Relaxed point defects in AlCuMo2O8 (P-1)

Each is one defect in a periodic cell, named by the atoms that it adds and removes. Nearby atoms may have rearranged, and its site needn't be the most stable one. Unless it was free, the lattice is the bulk crystal's, which may come from another functional.

One interstitial O atom (Al4Cu4Mo8O33, charge -2), loosely relaxed in r2SCAN:
49
Lattice="5.3073 9.1531 0.4032 -2.3642 4.0271 -9.5092 -5.2972 9.1473 0.7495" pbc="T T T"
Al -2.336 13.139 -8.781
Al -7.61 13.139 -8.7
O -1.987 5.523 -8.484
O -1.244 8.307 -8.314
O 0.74 10.028 -8.261
O -4.688 10.096 -8.283
O -4.052 7.528 -8.11
O 1.462 12.822 -8.081
O -1.276 17.434 -7.896
Mo -2.373 7.07 -7.703
O -3.823 12.817 -7.723
O -1.889 14.643 -7.724
O -1.282 12.064 -7.62
O -4.005 16.585 -7.581
Mo 0.418 11.558 -7.395
O -6.55 12.088 -7.388
Mo -4.879 11.49 -7.214
Mo -2.339 16.24 -7.157
O -2.223 6.901 -6.016
O 0.851 11.445 -5.729
O -4.409 11.003 -5.575
O -2.199 16.315 -5.395
Cu -2.799 10.399 -4.793
O -1.078 9.721 -4.723
Cu -0.759 8.134 -3.949
Cu 0.53 10.294 -3.95
Cu -1.26 16.031 -3.918
O -0.3 6.634 -3.025
O 2.07 10.541 -2.879
O -2.855 10.755 -2.611
O -0.316 15.698 -2.455
Mo -0.052 6.22 -1.33
Mo 2.55 10.554 -1.176
O 1.633 5.734 -1.046
O -1.133 4.888 -0.876
O 4.235 10.054 -0.898
Mo -2.674 10.677 -0.896
Mo -0.03 15.27 -0.766
O 1.634 14.703 -0.621
O 2.279 12.16 -0.476
O -1.002 10.241 -0.434
O -0.414 7.629 -0.345
O -3.762 9.419 -0.258
O 1.519 9.388 -0.347
O -3.11 12.263 -0.23
O -1.166 14.035 -0.236
Al 2.597 4.592 0.116
O -0.242 16.69 0.233
Al 2.67 13.673 0.581

One interstitial O atom (Al4Cu4Mo8O33, charge -1, atomic moments summing to 1 μB), loosely relaxed in r2SCAN:
49
Lattice="5.3073 9.1531 0.4032 -2.3642 4.0271 -9.5092 -5.2972 9.1473 0.7495" pbc="T T T"
Al -2.333 13.128 -8.774
Al -7.616 13.138 -8.655
O -1.993 5.514 -8.417
O -1.238 8.303 -8.386
O -4.695 10.1 -8.282
O 0.709 10.051 -8.324
O -4.024 7.551 -8.118
O 1.456 12.816 -8.029
O -1.264 17.411 -7.907
Mo -2.35 7.099 -7.697
O -3.826 12.788 -7.735
O -1.919 14.628 -7.717
O -1.278 12.044 -7.603
O -4.003 16.608 -7.605
Mo 0.416 11.533 -7.401
O -6.551 12.082 -7.364
Mo -4.888 11.482 -7.208
Mo -2.345 16.239 -7.159
O -2.162 7.053 -5.994
O 0.869 11.311 -5.729
O -4.4 10.991 -5.571
O -2.208 16.335 -5.4
O -1.121 9.778 -4.617
Cu -2.847 10.443 -4.59
Cu 0.559 10.324 -4.056
Cu -0.801 8.125 -3.997
Cu -1.261 16.067 -3.919
O -0.303 6.638 -3.062
O 2.07 10.509 -2.874
O -2.912 10.656 -2.635
O -0.312 15.755 -2.449
Mo -0.049 6.214 -1.363
Mo 2.563 10.547 -1.169
O 1.627 5.709 -1.104
O -1.139 4.907 -0.894
O 4.238 10.052 -0.86
Mo -2.68 10.642 -0.905
Mo -0.027 15.295 -0.77
O 1.632 14.709 -0.624
O -1.014 10.207 -0.45
O 2.298 12.155 -0.489
O -0.374 7.617 -0.359
O 1.528 9.404 -0.322
O -3.09 12.243 -0.284
O -1.165 14.048 -0.267
O -3.757 9.428 -0.203
O -0.233 16.697 0.265
Al 2.667 13.678 0.573
Al -2.685 13.727 0.808

One interstitial Cu atom (Al4Cu5Mo8O32, charge +1), loosely relaxed in r2SCAN:
49
Lattice="5.3073 9.1531 0.4032 -2.3642 4.0271 -9.5092 -5.2972 9.1473 0.7495" pbc="T T T"
Al -2.362 13.188 -8.911
Al -7.639 13.169 -8.742
Al -4.958 17.762 -8.557
O -1.797 5.45 -8.34
O 0.848 10.069 -8.202
O -3.942 7.344 -8.14
O -1.25 8.415 -8.146
O 1.462 12.838 -7.963
O -4.309 9.973 -7.926
Cu -2.324 10.076 -7.847
O -1.402 11.841 -7.831
O -3.884 12.827 -7.839
Mo -2.292 6.991 -7.656
O -6.598 11.933 -7.72
O -1.894 14.571 -7.726
O -1.135 17.369 -7.598
O -3.94 16.622 -7.45
Mo 0.37 11.567 -7.432
Mo -4.942 11.554 -7.258
Mo -2.283 16.148 -7.025
O -2.244 6.883 -5.908
O 0.504 11.37 -5.698
O -4.844 11.476 -5.51
O -2.151 16.023 -5.277
Cu -1.206 6.598 -4.482
Cu 1.489 11.069 -4.239
Cu -3.835 11.222 -4.058
Cu -1.104 15.756 -3.849
O -0.137 6.329 -3.08
O 2.492 10.779 -2.789
O -2.818 10.945 -2.615
O -0.05 15.48 -2.428
Mo -0.024 6.183 -1.331
Mo 2.619 10.732 -1.035
O 1.626 5.749 -0.857
Mo -2.685 10.764 -0.869
O -1.135 4.939 -0.735
Mo 0 15.345 -0.675
O -0.455 7.713 -0.553
O 4.281 10.35 -0.582
O -1.02 10.329 -0.46
O 1.546 9.481 -0.391
O 2.166 12.307 -0.384
O -3.785 9.503 -0.319
O 1.653 14.955 -0.159
O -3.132 12.281 -0.077
O -1.117 14.081 -0.149
O -0.481 16.88 0.043
Al -2.633 4.545 0.364

One interstitial Al atom (Al5Cu4Mo8O32, charge +3), loosely relaxed in r2SCAN:
49
Lattice="5.3073 9.1531 0.4032 -2.3642 4.0271 -9.5092 -5.2972 9.1473 0.7495" pbc="T T T"
Al -2.371 4.054 -9.499
Al -2.398 13.244 -8.8
O 0.599 10.289 -8.639
O -1.802 5.56 -8.408
O -4.004 7.334 -8.276
O -1.53 8.751 -8.298
Al -2.379 10.332 -8.15
O -4.122 10.02 -7.871
O 1.485 12.895 -7.888
Mo -2.356 7.099 -7.793
O -3.925 12.762 -7.82
O -6.652 11.941 -7.689
O -2.126 14.701 -7.714
O -1.128 17.446 -7.655
Mo 0.417 11.572 -7.474
O -1.491 11.732 -7.468
O -3.982 16.954 -7.398
Mo -5.024 11.551 -7.206
Mo -2.353 16.323 -7.016
O -2.319 7.045 -6.063
O 0.869 10.957 -5.919
O -4.934 11.519 -5.474
O -2.169 16.219 -5.285
Cu -1.368 6.777 -4.582
Cu 1.614 10.666 -4.325
Cu -3.924 11.27 -4.022
Cu -1.082 15.955 -3.879
O -0.333 6.585 -3.145
O 2.311 10.427 -2.697
O -2.887 10.95 -2.6
O 0.021 15.681 -2.486
Mo -0.031 6.008 -1.533
O 1.61 5.417 -1.331
Mo 2.528 10.599 -0.975
O -1.188 4.831 -0.914
Mo -2.658 10.661 -0.892
Mo 0.068 15.432 -0.755
O -1.011 10.026 -0.598
O 4.22 10.35 -0.576
O 2.037 12.225 -0.477
O -3.813 9.475 -0.314
O -1.024 14.11 -0.31
O -0.176 7.283 -0.193
O 1.726 15.029 -0.203
O 1.582 9.343 -0.103
O -2.962 12.149 0.023
O -0.475 16.896 0.055
Al 2.581 13.622 0.601
Al -2.504 13.777 0.711

O in place of one Cu atom (Al4Cu3Mo8O33, charge -1), loosely relaxed in r2SCAN:
48
Lattice="5.3073 9.1531 0.4032 -2.3642 4.0271 -9.5092 -5.2972 9.1473 0.7495" pbc="T T T"
Al 0.348 8.562 -8.893
O -1.903 5.359 -8.359
O -3.852 7.452 -8.278
O -4.443 10.048 -8.104
O -3.88 12.849 -8.09
O 1.439 12.804 -8.115
O -1.329 12.077 -7.984
O -1.934 14.636 -8.022
O -6.605 11.947 -7.851
O 0.734 10.051 -7.788
O -1.078 8.049 -7.732
O -1.041 17.368 -7.668
Mo -2.373 6.861 -7.552
Mo -4.925 11.599 -7.426
Mo 0.28 11.698 -7.38
O -3.778 16.669 -7.096
Mo -2.095 16.099 -7.037
O -2.67 6.554 -5.816
O -4.749 11.559 -5.667
O 0.315 11.899 -5.618
O -1.592 15.733 -5.394
O -3.542 6.434 -4.662
Cu 1.449 11.483 -4.288
Cu -0.075 15.508 -4.293
Cu -3.908 11.505 -4.087
O 2.572 10.996 -2.975
O 0.452 6.062 -2.927
O -3.044 11.386 -2.525
O -0.397 15.18 -2.405
Mo 0.106 6.098 -1.273
Mo 2.646 10.822 -1.212
O -1.219 4.949 -0.924
Mo -2.718 10.865 -0.868
O -0.361 7.744 -0.762
O 1.543 9.56 -0.679
O -1.04 10.319 -0.74
O 4.286 10.402 -0.705
Mo -0.139 15.294 -0.683
O 2.15 12.327 -0.461
O 1.552 5.596 -0.368
O -3.814 9.563 -0.41
O 1.548 14.924 -0.29
O -0.508 16.942 -0.125
Al -2.614 4.621 0.231
O -2.971 12.21 0.237
O -1.176 14.139 0.174
Al 0.013 9.166 0.349
Al 0 18.296 1.057

O in place of one Cu atom (Al4Cu3Mo8O33, charge -2, atomic moments summing to 1 μB), loosely relaxed in r2SCAN:
48
Lattice="5.3073 9.1531 0.4032 -2.3642 4.0271 -9.5092 -5.2972 9.1473 0.7495" pbc="T T T"
Al -2.273 13.175 -8.921
O -1.989 5.599 -8.57
Al -4.935 17.779 -8.459
O 0.862 10.108 -8.186
O -1.107 8.333 -8.127
O -4.604 10.202 -8.128
O 1.473 12.901 -8.067
O -3.957 7.662 -7.92
O -1.83 14.677 -7.873
O -1.262 12.074 -7.759
O -3.802 12.929 -7.822
O -1.161 17.482 -7.651
Mo -2.288 7.087 -7.629
O -6.584 12.2 -7.638
Mo 0.431 11.629 -7.403
Mo -4.94 11.697 -7.282
O -3.866 16.647 -7.324
Mo -2.182 16.184 -7.022
O -2.087 6.802 -5.976
O 0.707 11.371 -5.704
O -4.79 11.44 -5.535
O -1.859 15.939 -5.305
O 0.9 13.935 -4.505
Cu -0.463 15.048 -4.346
Cu -3.77 11.265 -4.084
Cu 1.381 12.302 -4.034
O -0.041 6.337 -2.94
O 2.253 11.11 -2.864
O -2.755 11.059 -2.635
O -0.373 15.567 -2.426
Mo 0.041 6.171 -1.256
Mo 2.601 10.767 -1.169
O 4.281 10.234 -0.93
Mo -2.625 10.778 -0.89
O 1.708 5.704 -0.829
O -1.105 4.908 -0.717
Mo -0.036 15.304 -0.735
O 1.538 9.493 -0.556
O -0.39 7.719 -0.476
O -0.974 10.3 -0.519
O -3.749 9.52 -0.382
O 1.645 14.806 -0.433
O 2.309 12.223 -0.235
Al -0.005 0.079 -0.062
O -1.092 14.035 -0.09
O -3.009 12.256 -0.034
O -0.338 16.835 0.099
Al -2.592 4.621 0.355

Cu in place of one O atom (Al4Cu5Mo8O31, charge +1), loosely relaxed in r2SCAN:
48
Lattice="5.3073 9.1531 0.4032 -2.3642 4.0271 -9.5092 -5.2972 9.1473 0.7495" pbc="T T T"
Al 0.266 17.769 -8.666
O 0.742 9.957 -8.36
O -1.161 8.111 -8.307
O -5.079 10.344 -8.246
O 1.507 12.751 -8.161
O -1.242 11.967 -7.912
O -3.722 12.804 -7.894
O -1.811 14.572 -7.852
O -3.988 7.865 -7.677
O -3.983 16.478 -7.668
O -1.274 17.378 -7.702
Mo 0.412 11.485 -7.547
Mo -5.008 11.801 -7.285
O -6.62 12.752 -7.301
Mo -2.335 7.604 -7.117
Mo -2.346 16.093 -7.147
Cu -1.785 5.222 -7.041
O 0.654 11.317 -5.81
O -4.648 11.378 -5.631
O -1.992 8.246 -5.514
O -2.316 15.985 -5.386
Cu -1.289 6.749 -4.669
Cu 1.583 11.222 -4.275
Cu -3.716 10.934 -4.177
Cu -1.251 15.737 -3.974
O -0.467 6.152 -3.121
O 2.54 11.109 -2.757
O -2.821 10.563 -2.681
O -0.183 15.494 -2.563
Mo -0.09 6.142 -1.387
O 1.563 5.604 -1.052
Mo 2.79 10.703 -1.062
Mo -2.641 10.602 -0.935
Mo 0.006 15.083 -0.865
O 4.474 10.129 -0.79
O -0.334 7.741 -0.683
O 1.63 9.481 -0.57
O 1.616 14.442 -0.595
O -1.158 5.044 -0.528
O -0.958 10.3 -0.524
O -3.163 12.154 -0.307
O -1.203 13.919 -0.347
O -3.651 9.33 -0.189
O 2.553 12.1 -0.047
O -0.16 16.527 0.159
Al 0.132 9.128 0.499
Al -2.669 13.615 0.778
Al 0.043 18.076 1

Cu in place of one O atom (Al4Cu5Mo8O31, charge -1), loosely relaxed in r2SCAN:
48
Lattice="5.3073 9.1531 0.4032 -2.3642 4.0271 -9.5092 -5.2972 9.1473 0.7495" pbc="T T T"
Al 0.251 8.574 -9.227
Al -4.981 8.61 -9.083
Al 2.909 13.16 -9.056
O -1.897 5.35 -8.196
O 0.688 10.073 -8.183
O -3.807 7.57 -8.081
O -1.105 8.154 -8.001
O -4.485 10.095 -8.029
O 1.388 12.817 -8.001
O -1.389 12.012 -7.875
O -3.911 12.867 -7.934
O -1.896 14.596 -7.866
O -6.668 11.942 -7.693
Mo -2.252 6.905 -7.462
O -1.078 17.387 -7.499
Mo 0.265 11.594 -7.418
O -3.862 16.65 -7.435
Mo -4.976 11.61 -7.307
Mo -2.221 16.12 -7.019
O 0.397 11.434 -5.659
O -4.827 11.514 -5.549
Cu -3.528 6.356 -5.336
O -2.056 15.851 -5.291
Cu -1.245 6.649 -4.919
Cu -0.477 15.516 -4.281
Cu 1.476 11.277 -4.233
Cu -3.875 11.211 -4.081
O -0.303 6.359 -3.204
O 2.535 10.999 -2.809
O -2.932 10.917 -2.605
O -0.224 15.428 -2.414
Mo -0.124 6.187 -1.442
Mo 2.637 10.78 -1.052
O -1.295 5.013 -0.858
O 1.464 5.618 -0.89
Mo -2.727 10.733 -0.862
O -0.445 7.743 -0.658
Mo -0.118 15.322 -0.671
O -1.038 10.318 -0.556
O 4.295 10.368 -0.594
O 1.525 9.508 -0.545
O -3.808 9.477 -0.262
O 2.178 12.273 -0.261
O 1.517 14.849 -0.179
O -3.142 12.231 -0.052
O -1.263 14.09 -0.124
O -0.516 16.907 0.024
Al -0.004 9.156 0.519

Cu in place of one O atom (Al4Cu5Mo8O31, charge -3), loosely relaxed in r2SCAN:
48
Lattice="5.3073 9.1531 0.4032 -2.3642 4.0271 -9.5092 -5.2972 9.1473 0.7495" pbc="T T T"
Al 2.931 13.116 -8.753
Al -2.409 13.19 -8.831
O -3.844 7.48 -8.487
O 0.701 10.06 -8.276
O -1.195 8.34 -8.192
O -4.609 10.022 -8.201
O -2.024 5.323 -7.925
O -1.157 17.322 -7.921
O -1.392 11.96 -7.763
O 1.375 12.734 -7.768
O -3.89 12.752 -7.792
Mo -2.317 7.056 -7.586
O -1.971 14.551 -7.625
O -3.935 16.664 -7.502
O -6.648 11.905 -7.354
Mo 0.247 11.459 -7.333
Mo -4.928 11.442 -7.194
Mo -2.259 16.226 -7.066
O 0.405 11.098 -5.59
O -4.532 11.084 -5.527
Cu -3.343 7.742 -5.425
O -1.93 16.378 -5.366
Cu -1.159 7.009 -4.965
Cu -4.04 9.661 -4.154
Cu 1.503 10.716 -4.217
Cu -0.097 16.868 -3.92
O -0.191 6.629 -3.259
O 2.609 10.417 -2.828
O -3.139 10.515 -2.543
O -0.507 15.777 -2.382
Mo -0.069 6.318 -1.516
O -1.268 5.111 -1.069
Mo 2.683 10.638 -1.052
O 1.526 5.719 -1.024
Mo -2.804 10.64 -0.821
O 2.262 12.307 -0.683
Mo -0.168 15.394 -0.707
O -0.404 7.796 -0.599
O 1.514 14.856 -0.51
O 4.275 10.246 -0.402
O -1.095 10.301 -0.437
O 1.498 9.551 -0.317
O -3.2 12.263 -0.219
O -1.259 14.083 -0.209
O -3.827 9.468 0.029
Al -2.629 4.577 0.124
Al 2.574 4.546 0.156
O -0.449 16.832 0.3

Cu in place of one O atom (Al4Cu5Mo8O31, charge -2, atomic moments summing to 0.8 μB), loosely relaxed in r2SCAN:
48
Lattice="5.3073 9.1531 0.4032 -2.3642 4.0271 -9.5092 -5.2972 9.1473 0.7495" pbc="T T T"
Al 2.949 13.111 -8.768
Al -2.41 13.176 -8.838
O 0.663 10.1 -8.368
O -3.883 7.504 -8.276
O -1.163 8.32 -8.234
O -4.609 10.054 -8.163
O -2.002 5.352 -7.976
O -1.173 17.372 -7.874
O 1.386 12.748 -7.786
O -3.87 12.781 -7.765
O -1.376 12.002 -7.728
O -1.955 14.604 -7.692
Mo -2.257 7.069 -7.58
O -3.916 16.711 -7.479
Mo 0.265 11.468 -7.358
O -6.641 11.946 -7.338
Mo -4.926 11.481 -7.167
Mo -2.251 16.242 -7.06
O 0.456 11.047 -5.637
O -4.568 11.12 -5.498
Cu -3.424 7.785 -5.391
O -1.876 16.355 -5.348
Cu -1.312 6.908 -4.945
Cu 1.551 10.772 -4.235
Cu -4.144 9.65 -4.136
Cu -0.29 16.874 -4.076
O -0.364 6.574 -3.255
O 2.621 10.544 -2.805
O -3.19 10.465 -2.564
O -0.42 15.812 -2.391
Mo -0.101 6.263 -1.518
O 1.525 5.678 -1.122
O -1.222 5.024 -0.971
Mo 2.677 10.641 -1.028
Mo -2.791 10.613 -0.859
Mo -0.108 15.397 -0.724
O -0.389 7.72 -0.56
O -1.088 10.23 -0.496
O 2.257 12.267 -0.534
O 1.565 14.836 -0.502
O 1.502 9.514 -0.354
O 4.278 10.23 -0.425
O -3.136 12.246 -0.248
O -1.22 14.092 -0.249
O -3.809 9.478 0.03
Al -2.614 4.587 0.211
O -0.394 16.822 0.297
Al -2.685 13.704 0.834

Cu in place of one Al atom (Al3Cu5Mo8O32, charge -2), loosely relaxed in r2SCAN:
48
Lattice="5.3073 9.1531 0.4032 -2.3642 4.0271 -9.5092 -5.2972 9.1473 0.7495" pbc="T T T"
O -1.739 5.528 -8.163
O -3.956 7.349 -8.217
O -1.198 8.319 -8.195
O 0.812 10.046 -8.236
O -4.427 9.946 -7.956
O -1.407 11.929 -7.916
O -3.9 12.818 -7.935
O 1.32 12.823 -7.805
O -6.576 11.81 -7.666
O -1.889 14.568 -7.697
Mo -2.304 7.055 -7.609
O -1.168 17.352 -7.569
O -3.95 16.58 -7.468
Mo 0.254 11.529 -7.415
Mo -4.923 11.514 -7.274
Mo -2.309 16.133 -7.013
O -2.345 7.066 -5.815
O 0.242 11.269 -5.648
O -4.787 11.478 -5.494
O -2.227 16.024 -5.241
Cu -1.237 6.677 -4.469
Cu 1.324 11.071 -4.247
Cu -3.683 11.27 -4.112
Cu -1.116 15.651 -3.889
O -0.125 6.304 -3.118
O 2.429 10.861 -2.866
O -2.601 11.068 -2.711
O -0.008 15.263 -2.543
Mo -0.044 6.199 -1.346
Mo 2.568 10.821 -1.086
O 1.597 5.754 -0.887
Mo -2.609 10.806 -0.944
O -1.185 4.98 -0.787
Mo -0.05 15.277 -0.75
O -0.465 7.764 -0.665
O 4.222 10.523 -0.696
O -3.674 9.511 -0.554
O 1.545 9.515 -0.427
O -0.948 10.404 -0.444
O 2.072 12.388 -0.401
O -1.155 14.014 -0.161
O -0.615 16.805 -0.197
O -3.165 12.288 -0.121
O 1.602 14.984 -0.139
Cu 0 0.003 -0.002
Al 2.654 4.579 0.202
Al -2.648 4.576 0.375
Al 0.005 9.153 0.574

Cu in place of one Al atom (Al3Cu5Mo8O32, charge -1, atomic moments summing to 1 μB), loosely relaxed in r2SCAN:
48
Lattice="5.3073 9.1531 0.4032 -2.3642 4.0271 -9.5092 -5.2972 9.1473 0.7495" pbc="T T T"
O -1.75 5.518 -8.203
O -3.948 7.388 -8.178
O -1.198 8.305 -8.196
O 0.781 10.06 -8.223
O -4.496 9.996 -7.96
O -1.407 11.954 -7.871
O -3.908 12.819 -7.923
O 1.3 12.839 -7.825
O -6.641 11.908 -7.731
O -1.914 14.575 -7.733
Mo -2.3 7.048 -7.611
O -1.171 17.35 -7.601
O -3.958 16.597 -7.473
Mo 0.254 11.536 -7.389
Mo -4.977 11.561 -7.298
Mo -2.315 16.138 -7.031
O -2.303 7.035 -5.831
O 0.311 11.289 -5.626
O -4.852 11.504 -5.531
O -2.222 16.019 -5.267
Cu -1.217 6.664 -4.464
Cu 1.395 11.072 -4.219
Cu -3.75 11.268 -4.142
Cu -1.136 15.665 -3.894
O -0.13 6.308 -3.092
O 2.497 10.836 -2.828
O -2.669 11.048 -2.734
O -0.049 15.295 -2.527
Mo -0.039 6.194 -1.328
Mo 2.622 10.774 -1.062
Mo -2.61 10.798 -0.972
O 1.603 5.734 -0.884
O -1.184 4.985 -0.753
Mo -0.054 15.283 -0.748
O -0.444 7.758 -0.628
O 4.288 10.426 -0.63
O -3.654 9.494 -0.537
O -0.951 10.378 -0.488
O 1.552 9.516 -0.438
O 2.142 12.338 -0.395
O -1.156 14.026 -0.161
O 1.594 14.947 -0.176
O -0.601 16.814 -0.156
O -3.136 12.272 -0.135
Cu 0 0.003 -0.002
Al 2.654 4.579 0.202
Al -2.649 4.576 0.376
Al 0.005 9.153 0.574

Al in place of one O atom (Al5Cu4Mo8O31, charge +1), loosely relaxed in r2SCAN:
48
Lattice="5.3073 9.1531 0.4032 -2.3642 4.0271 -9.5092 -5.2972 9.1473 0.7495" pbc="T T T"
Al -2.268 4.026 -9.206
Mo -2.834 7.037 -9.097
Al -2.281 13.185 -8.833
O -1.354 8.122 -8.372
O -1.726 5.63 -8.277
O 0.627 9.98 -8.16
O -4.612 9.933 -8.079
O -3.757 12.7 -7.762
O 1.058 16.402 -7.765
O -1.213 12.109 -7.734
O 1.58 12.732 -7.717
O -1.955 14.672 -7.652
O -1.462 17.48 -7.702
O -6.526 12.013 -7.47
O -4.299 16.411 -7.446
Al -0.672 6.782 -7.256
Mo 0.387 11.507 -7.287
Mo -4.872 11.455 -7.21
Mo -2.497 16.209 -7.054
O -4.653 11.165 -5.497
O 0.512 11.216 -5.55
O -2.353 16.192 -5.317
Cu -0.472 6.591 -4.938
Cu -3.667 10.86 -4.053
Cu 1.639 11.067 -4.139
Cu -1.438 15.987 -3.801
O -0.366 6.393 -3.044
O 2.746 10.967 -2.706
O -2.711 10.588 -2.58
O -0.463 15.754 -2.329
Mo -0.129 6.188 -1.329
O 1.53 5.713 -1.033
Mo 2.678 10.948 -0.948
Mo -2.683 10.65 -0.83
O -1.162 4.775 -0.684
Mo -0.202 15.462 -0.62
O -0.375 7.731 -0.514
O 1.865 12.476 -0.49
O 1.591 9.688 -0.347
O -1.028 10.335 -0.301
O -3.281 12.246 -0.266
O 1.509 15.073 -0.346
O -3.764 9.425 -0.179
O 4.365 10.459 -0.224
O -1.238 14.119 -0.078
Al 2.507 4.595 0.126
O -0.543 16.942 0.26
Al 2.369 13.815 0.669

Al in place of one O atom (Al5Cu4Mo8O31, charge +3), loosely relaxed in r2SCAN:
48
Lattice="5.3073 9.1531 0.4032 -2.3642 4.0271 -9.5092 -5.2972 9.1473 0.7495" pbc="T T T"
Al 2.94 13.179 -8.964
O 0.947 9.942 -8.255
O -1.776 5.43 -8.159
O -3.919 7.476 -8.21
O -3.985 10.015 -8.147
Al -2.156 9.662 -8.039
O -3.822 12.862 -8.037
O 1.42 12.712 -7.873
O -1.91 14.584 -7.862
O -6.525 11.878 -7.791
O -3.925 16.611 -7.631
O -1.108 17.383 -7.615
Mo -2.448 6.898 -7.461
O -1.39 11.176 -7.485
Mo -4.835 11.568 -7.453
Mo 0.462 11.337 -7.316
Mo -2.277 16.147 -7.104
O -2.321 7.037 -5.719
O 0.837 11.028 -5.659
O -4.7 11.481 -5.738
O -2.18 15.988 -5.368
Cu -1.101 6.634 -4.445
Cu 1.812 10.844 -4.193
Cu -3.968 11.275 -4.15
Cu -1.077 15.922 -3.944
O 0.117 6.309 -3.139
O 2.766 10.653 -2.707
O -3.167 11.005 -2.6
O 0.026 15.814 -2.521
Mo -0.145 6.225 -1.418
O -1.415 5.082 -1.069
Mo 2.646 10.687 -0.967
Mo -2.861 10.875 -0.897
Mo -0.062 15.522 -0.799
O -0.507 7.8 -0.732
O -1.124 10.522 -0.677
O -1.337 14.3 -0.495
O 1.516 9.405 -0.41
O 2.097 12.28 -0.436
O 4.251 10.416 -0.329
O 1.138 5.583 -0.18
O -3.835 9.59 -0.216
O -3.297 12.403 -0.094
O 1.504 14.999 -0.14
O -0.521 16.995 0.037
Al -0.14 9.405 0.309
Al 2.574 13.706 0.639
Al -2.452 13.747 0.775

Al in place of one O atom (Al5Cu4Mo8O31, charge -1), loosely relaxed in r2SCAN:
48
Lattice="5.3073 9.1531 0.4032 -2.3642 4.0271 -9.5092 -5.2972 9.1473 0.7495" pbc="T T T"
Al 2.894 13.142 -9.074
Al 0.295 8.581 -9.029
O -3.826 7.546 -8.548
O -4.51 10.081 -8.283
O -1.956 5.317 -8.23
O 0.774 10.066 -7.965
O 1.374 12.823 -8.005
O -1.378 11.996 -7.9
O -3.909 12.832 -7.928
Mo -2.364 6.968 -7.754
O -1.097 8.212 -7.832
O -1.887 14.58 -7.831
O -1.058 17.366 -7.791
O -6.657 11.909 -7.717
Mo -4.96 11.525 -7.393
Mo 0.26 11.627 -7.358
O -3.813 16.658 -7.285
Mo -2.124 16.158 -7.051
O -4.736 11.245 -5.659
O 0.332 11.632 -5.584
O -1.743 16.027 -5.351
Al -3.164 6.547 -5.231
Cu -1.048 6.48 -4.391
Cu 1.465 11.192 -4.266
Cu -0.113 15.687 -4.301
Cu -3.878 11.166 -4.093
O 0.327 6.404 -3.077
O 2.595 10.707 -2.959
O -3.014 11.104 -2.529
O -0.573 15.415 -2.429
Mo 0.033 6.233 -1.355
Mo 2.636 10.735 -1.185
O -1.283 5.077 -1.126
Mo -2.757 10.797 -0.806
O -0.433 7.794 -0.661
Mo -0.236 15.331 -0.723
O 1.495 5.652 -0.552
O 4.267 10.36 -0.624
O 2.141 12.323 -0.629
O 1.507 9.544 -0.545
O -1.069 10.356 -0.529
O 1.466 14.9 -0.454
O -3.824 9.503 -0.27
O -1.269 14.09 0.006
O -0.562 16.92 0.01
Al -2.666 4.633 0.07
O -3.143 12.235 0.129
Al -0.01 9.176 0.524

Al in place of one O atom (Al5Cu4Mo8O31, charge -3), loosely relaxed in r2SCAN:
48
Lattice="5.3073 9.1531 0.4032 -2.3642 4.0271 -9.5092 -5.2972 9.1473 0.7495" pbc="T T T"
Al 0.243 8.549 -9.255
Al -2.41 13.19 -8.843
Al 2.915 13.17 -8.746
O -4.004 7.505 -8.572
O -4.628 10.088 -8.343
O -1.162 8.21 -8.137
O 0.738 10 -8.104
O -2.066 5.364 -7.953
O -1.212 17.426 -8
O -1.376 11.95 -7.796
O 1.355 12.744 -7.788
Mo -2.529 7.108 -7.687
O -3.863 12.792 -7.736
O -1.882 14.579 -7.702
O -3.888 16.608 -7.467
O -6.648 11.935 -7.382
Mo 0.249 11.474 -7.289
Mo -4.935 11.454 -7.249
Mo -2.183 16.24 -7.113
O -4.578 10.976 -5.601
O 0.351 11.252 -5.52
O -1.765 16.385 -5.41
Al -3.195 7.514 -5.269
Cu -1.151 6.943 -4.422
Cu -3.908 9.567 -4.239
Cu 1.494 10.821 -4.202
Cu -0.148 16.641 -4.171
O 0.175 6.609 -3.104
O 2.65 10.438 -2.874
O -3.189 10.495 -2.559
O -0.637 15.872 -2.384
Mo -0.007 6.294 -1.386
O -1.269 5.069 -1.153
Mo 2.646 10.661 -1.102
O 1.546 5.727 -0.762
Mo -2.812 10.649 -0.842
O 2.154 12.315 -0.748
Mo -0.227 15.457 -0.732
O 1.472 14.916 -0.645
O -0.459 7.785 -0.541
O -1.107 10.288 -0.461
O 1.476 9.54 -0.402
O 4.237 10.299 -0.44
O -3.151 12.276 -0.222
O -1.27 14.136 -0.158
O -3.832 9.507 0.035
O -0.451 16.894 0.291
Al 2.597 13.81 0.38

Al in place of one O atom (Al5Cu4Mo8O31, charge +2, atomic moments summing to 0.9 μB), loosely relaxed in r2SCAN:
48
Lattice="5.3073 9.1531 0.4032 -2.3642 4.0271 -9.5092 -5.2972 9.1473 0.7495" pbc="T T T"
Al 0.182 8.661 -9.253
Al -2.305 4.028 -9.25
Mo -2.624 7.109 -9.033
Al -2.385 13.164 -8.871
O -1.687 5.638 -8.251
O -4.116 7.339 -8.221
O -1.278 8.127 -8.123
O -4.621 9.984 -8.115
O 0.714 10.005 -8.066
O -1.28 12.041 -7.843
O -3.827 12.749 -7.766
O 1.482 12.849 -7.847
O -1.388 17.401 -7.758
O -1.906 14.616 -7.725
O -6.586 12.027 -7.485
O -4.251 16.378 -7.431
Mo 0.346 11.581 -7.334
Al -0.529 6.689 -7.157
Mo -4.922 11.484 -7.216
Mo -2.431 16.146 -7.095
O 0.436 11.412 -5.587
O -4.702 11.178 -5.511
O -2.238 16.117 -5.372
Cu -0.279 6.43 -4.888
Cu 1.531 11.058 -4.201
Cu -3.731 10.985 -4.034
Cu -1.379 15.898 -3.831
O -0.175 6.32 -3.021
O 2.582 10.753 -2.772
O -2.817 10.826 -2.518
O -0.484 15.651 -2.315
Mo -0.093 6.21 -1.294
Mo 2.601 10.785 -1.031
O 1.538 5.82 -0.799
Mo -2.773 10.768 -0.78
O -1.092 4.743 -0.682
O -0.524 7.757 -0.571
Mo -0.2 15.409 -0.615
O 2.032 12.346 -0.501
O 1.504 9.56 -0.444
O 1.508 14.96 -0.386
O -1.113 10.416 -0.293
O 4.354 10.633 -0.323
O -3.82 9.484 -0.211
O -3.499 12.318 -0.1
O -1.254 14.088 -0.035
O -0.519 16.942 0.211
Al 2.453 13.797 0.669
